Relaxed point defects in LiAg2PO4 (I-4)

Each is one defect in a periodic cell, named by the atoms that it adds and removes. Nearby atoms may have rearranged, and its site needn't be the most stable one. Unless it was free, the lattice is the bulk crystal's, which may come from another functional.

N in place of one O atom (Ag16Li8NO31P8, charge -1), loosely relaxed in r2SCAN:
64
Lattice="-9.7878 0 0 0 -9.7878 0 -4.8939 -4.8939 8.1727" pbc="T T T"
Ag -2.497 -7.398 0.018
Li -0.036 -4.873 -0.001
Li -9.809 -9.74 0.068
O -6.294 -4.308 1.045
O -6.277 -9.111 1.092
O -8.434 -5.629 1.12
O -8.382 -0.708 1.142
O -3.494 -10.38 1.205
O -3.497 -5.621 1.187
O -1.385 -4.211 1.22
O -1.371 -9.043 1.259
Ag -4.856 -2.514 1.736
P -7.304 -9.813 2.013
P -7.346 -4.94 1.975
Ag -9.821 -2.425 2.032
P -2.439 -9.749 2.132
Ag -4.884 -7.389 2.074
P -2.463 -4.898 2.082
Ag -9.771 -7.327 2.212
O -7.983 -3.837 2.843
O -6.578 -10.879 2.863
O -7.962 -8.76 2.927
O -6.663 -5.986 2.887
O -3.19 -3.838 2.941
O -11.546 -10.832 2.994
O -3.127 -8.709 3.045
O -11.574 -5.935 3.003
Ag -9.739 -4.85 4.01
Li -7.317 -2.457 4.017
Ag -4.986 -9.745 4.147
Li -7.323 -7.366 4.1
Ag -4.938 -4.931 4.076
Li -2.505 -2.455 4.092
Ag -9.705 -9.754 4.205
Li -12.243 -7.288 4.154
O -8.81 -11.7 5.073
O -8.743 -6.61 5.122
O -10.841 -7.978 5.203
O -5.858 -7.885 5.196
O -5.966 -3.131 5.214
O -3.86 -11.527 5.271
O -10.933 -3.223 5.251
O -3.761 -6.545 5.362
P -9.809 -12.315 6.058
P -4.957 -12.192 6.127
Ag -12.173 -9.751 6.081
P -9.717 -7.354 6.103
Ag -7.32 -4.96 6.065
P -4.855 -7.274 6.182
Ag -12.241 -4.857 6.231
Ag -7.418 -9.76 6.432
O -5.695 -11.095 6.937
O -9.083 -13.343 6.956
O -10.454 -11.24 6.962
N -9.011 -8.452 7.004
O -13.982 -8.378 7.04
O -10.408 -6.26 6.983
O -4.327 -13.198 7.109
O -5.555 -6.256 7.112
Ag -12.22 -12.25 8.101
Li -9.757 -9.864 8.123
Ag -12.132 -7.327 8.102
Ag -7.453 -7.315 8.084
Li -9.748 -4.901 8.146

N in place of one O atom (Ag16Li8NO31P8, charge +1), loosely relaxed in r2SCAN:
64
Lattice="-9.7878 0 0 0 -9.7878 0 -4.8939 -4.8939 8.1727" pbc="T T T"
Li -0.019 -4.88 0
Li -9.768 -9.801 0.065
Ag -7.413 -7.542 0.071
Ag -2.451 -7.406 0.071
Li -4.809 -0.082 0.076
O -3.522 -5.524 1.031
O -6.298 -4.188 1.029
O -8.386 -5.603 1.082
O -1.431 -4.125 1.086
O -8.396 -10.51 1.221
O -6.259 -9.197 1.231
O -1.331 -9.081 1.213
O -3.315 -0.845 1.213
P -7.31 -4.903 1.95
Ag -4.856 -7.359 1.95
P -2.497 -4.836 1.96
Ag -9.819 -2.464 1.97
P -7.351 -9.831 2.142
P -2.351 -9.813 2.111
Ag -9.716 -7.343 2.058
Ag -4.978 -2.441 2.177
O -6.575 -5.96 2.806
O -1.825 -5.904 2.844
O -3.153 -8.768 2.921
O -7.987 -3.864 2.869
O -3.193 -3.787 2.856
O -6.672 -10.893 3.037
O -8.035 -8.772 3.022
O -11.371 -10.743 3.102
Ag -9.826 -4.836 3.838
Li -7.236 -7.312 4.024
Li -2.522 -7.28 3.983
Ag -4.89 -9.763 4.106
Ag -4.914 -4.896 4.079
Li -7.427 -2.506 4.081
Li -2.467 -2.459 4.08
Ag -9.892 -9.744 4.678
O -10.676 -7.783 4.844
O -8.587 -6.418 5.134
O -8.916 -11.617 5.173
O -3.899 -11.61 5.211
O -5.862 -7.964 5.226
O -6.045 -3.148 5.24
O -3.773 -6.58 5.318
O -10.946 -3.284 5.303
P -9.66 -7.225 5.88
P -4.987 -12.225 6.11
Ag -12.265 -4.913 6.137
P -9.88 -12.355 6.158
P -4.825 -7.339 6.17
Ag -7.192 -4.927 6.237
Ag -7.37 -9.82 6.301
Ag -12.332 -9.95 6.394
N -9.046 -8.547 6.633
O -5.684 -11.089 6.921
O -9.103 -13.343 7.034
O -10.564 -11.283 7.041
O -13.892 -8.438 6.99
O -10.335 -6.364 6.957
O -4.363 -13.23 7.095
O -5.52 -6.375 7.161
Ag -7.544 -7.459 7.907
Li -9.842 -9.806 8.09
Ag -12.149 -7.226 8.163

N in place of one O atom (Ag16Li8NO31P8, atomic moments summing to 0.8 μB), loosely relaxed in r2SCAN:
64
Lattice="-9.7878 0 0 0 -9.7878 0 -4.8939 -4.8939 8.1727" pbc="T T T"
Ag -7.346 -7.459 0.027
Li -4.842 -0.055 0.043
Li -9.794 -9.807 0.071
Ag -2.453 -7.426 0.051
O -6.289 -4.215 1.034
O -8.395 -5.6 1.082
O -3.507 -5.557 1.071
O -1.396 -4.168 1.129
O -6.277 -9.179 1.184
O -1.354 -9.097 1.235
O -3.406 -0.763 1.185
O -8.394 -0.746 1.194
Ag -4.853 -7.373 1.967
P -7.314 -4.915 1.95
P -2.474 -4.867 1.99
Ag -4.945 -2.463 2.046
P -7.345 -9.839 2.095
P -2.405 -9.812 2.112
Ag -9.745 -7.33 2.089
Ag -9.816 -2.46 2.053
O -6.596 -5.983 2.808
O -1.808 -5.933 2.883
O -7.967 -3.867 2.873
O -3.176 -3.815 2.88
O -6.648 -10.89 2.989
O -11.49 -10.82 3.048
O -8.031 -8.775 2.97
O -3.168 -8.76 2.951
Ag -9.806 -4.833 3.896
Li -7.279 -7.332 4.037
Li -2.506 -7.29 4.033
Ag -4.923 -4.897 4.05
Ag -4.905 -9.801 4.142
Li -7.367 -2.503 4.079
Li -2.476 -2.477 4.103
Ag -9.772 -9.78 4.447
O -10.774 -7.864 5.013
O -8.664 -6.497 5.113
O -8.83 -11.684 5.155
O -5.87 -7.95 5.188
O -5.993 -3.166 5.248
O -3.868 -11.597 5.266
O -3.785 -6.561 5.306
O -10.926 -3.272 5.293
P -9.711 -7.257 5.964
P -9.84 -12.341 6.125
P -4.966 -12.226 6.142
P -4.847 -7.319 6.144
Ag -12.209 -9.79 6.206
Ag -12.285 -4.883 6.213
Ag -7.265 -4.938 6.156
Ag -7.393 -9.763 6.356
N -9.04 -8.468 6.815
O -5.693 -11.104 6.936
O -10.522 -11.246 6.983
O -13.921 -8.423 6.966
O -10.364 -6.295 6.979
O -9.112 -13.332 7.05
O -4.343 -13.224 7.136
O -5.544 -6.344 7.119
Ag -7.518 -7.397 8.018
Li -9.808 -9.822 8.097
Li -4.9 -9.771 8.148
Ag -12.154 -7.264 8.108
